Relaxed crystal structures

Mn4SiO4(TeO3)Br2 (P21/m), relaxed in r2SCAN+U+rVV10:
{"group": "P2_1/m", "cell": {"a": 5.552, "b": 6.446, "c": 12.79, "beta": 93.64}, "sites": [["Mn", "2e", 0.0379, 0.25, 0.3222], ["Mn", "2e", 0.1491, 0.25, 0.8338], ["Mn", "4f", 0.3567, 0.0049, 0.133], ["Si", "2e", 0.8449, 0.25, 0.0609], ["O", "2e", 0.1206, 0.25, 0.1139], ["O", "2e", 0.4907, 0.25, 0.7642], ["O", "2e", 0.8476, 0.25, 0.9322], ["O", "4f", 0.1053, 0.5471, 0.2725], ["O", "4f", 0.2933, 0.5363, 0.9089], ["Te", "2e", 0.7049, 0.25, 0.6521], ["Br", "2e", 0.1546, 0.25, 0.5198], ["Br", "2e", 0.5757, 0.25, 0.3235]]}

Ba2MnTeO6 (Fm-3m), relaxed in r2SCAN+U+rVV10:
{"group": "Fm-3m", "cell": {"a": 8.2}, "sites": [["Ba", "8c", 0.25, 0.25, 0.25], ["Mn", "4a", 0, 0, 0], ["Te", "4b", 0.5, 0.5, 0.5], ["O", "24e", 0.2634, 0, 0]]}

NdMnO3 (Pnma), relaxed in r2SCAN+U+rVV10:
{"group": "Pbnm", "cell": {"a": 5.422, "b": 5.799, "c": 7.593}, "sites": [["Nd", "4c", 0.9858, 0.068, 0.25], ["Mn", "4b", 0.5, 0, 0], ["O", "4c", 0.0891, 0.4785, 0.25], ["O", "8d", 0.7148, 0.3136, 0.0451]]}

SmTbMn2O6 (Pmn21), relaxed in r2SCAN+U+rVV10:
{"group": "Pmn2_1", "cell": {"a": 7.442, "b": 5.829, "c": 5.305}, "sites": [["Sm", "2a", 0, 0.8282, 0.983], ["Tb", "2a", 0, 0.332, 0.5189], ["Mn", "4b", 0.749, 0.7486, 0.5004], ["O", "2a", 0, 0.2193, 0.1115], ["O", "2a", 0, 0.7166, 0.4007], ["O", "4b", 0.8027, 0.0761, 0.7034], ["O", "4b", 0.7004, 0.4316, 0.293]]}

Ba2Mn2O5 (Pbam), relaxed in r2SCAN+U+rVV10:
{"group": "Pbam", "cell": {"a": 5.727, "b": 11.307, "c": 3.872}, "sites": [["Ba", "4h", 0.2575, 0.3683, 0.5], ["Mn", "4g", 0.2306, 0.1276, 0], ["O", "4h", 0.2643, 0.1111, 0.5], ["O", "4g", -0.0171, 0.264, 0], ["O", "2a", 0, 0, 0]]}

BaSrMnGaO5 (Cm), relaxed in r2SCAN+U+rVV10:
{"group": "Im", "cell": {"a": 5.441, "b": 16.641, "c": 5.559, "beta": 90.18}, "sites": [["Ba", "4b", 0.505, 0.866, 0.012], ["Sr", "4b", 0.5053, 0.6373, 0.995], ["Mn", "4b", 0.0074, 0.7487, 0.0055], ["Ga", "2a", 0.9801, 0, 0.9384], ["Ga", "2a", 0.475, 0, 0.5685], ["O", "4b", 0.2571, 0.746, 0.2566], ["O", "4b", 0.2551, 0.7539, 0.7526], ["O", "4b", 0.022, 0.8985, 0.0617], ["O", "4b", 0.0262, 0.605, 0.9736], ["O", "2a", 0.65, 0, 0.8555], ["O", "2a", 0.137, 0, 0.6376]]}

SrCaMnAlO5 (Cm), relaxed in r2SCAN+U+rVV10:
{"group": "Im", "cell": {"a": 5.282, "b": 15.409, "c": 5.496, "beta": 90.14}, "sites": [["Sr", "4b", 0.507, 0.8637, 0.02], ["Ca", "4b", 0.5024, 0.6373, 0.9778], ["Mn", "4b", 0.0109, 0.7491, 0.0011], ["Al", "2a", 0.975, 0, 0.9331], ["Al", "2a", 0.4755, 0, 0.5755], ["O", "4b", 0.2616, 0.7413, 0.2518], ["O", "4b", 0.2576, 0.7597, 0.7465], ["O", "4b", 0.0301, 0.9002, 0.0749], ["O", "4b", 0.0413, 0.6019, 0.9525], ["O", "2a", 0.6497, 0, 0.8525], ["O", "2a", 0.1435, 0, 0.6494]]}

SmTbMn2O6 (Pmc21), relaxed in r2SCAN+U+rVV10:
{"group": "Pmc2_1", "cell": {"a": 7.444, "b": 5.304, "c": 5.827}, "sites": [["Sm", "2a", 0, 0.7324, 0.078], ["Tb", "2b", 0.5, 0.768, 0.9177], ["Mn", "4c", 0.7475, 0.2511, -0.0008], ["O", "2a", 0, 0.849, 0.4718], ["O", "2b", 0.5, 0.6387, 0.5356], ["O", "4c", 0.7973, 0.4545, 0.3212], ["O", "4c", 0.6954, 0.0444, 0.6764]]}

SmTbMn2O6 (P21/m), relaxed in r2SCAN+U+rVV10:
{"group": "P2_1/m", "cell": {"a": 5.827, "b": 7.443, "c": 5.306, "beta": 89.95}, "sites": [["Sm", "2e", 0.0797, 0.25, 0.9822], ["Tb", "2e", 0.5804, 0.25, 0.518], ["Mn", "2c", 0, 0, 0.5], ["Mn", "2b", 0.5, 0, 0], ["O", "2e", 0.472, 0.25, 0.1091], ["O", "2e", 0.9641, 0.25, 0.3984], ["O", "4f", 0.325, 0.0523, 0.7035], ["O", "4f", 0.8196, 0.0499, 0.7931]]}
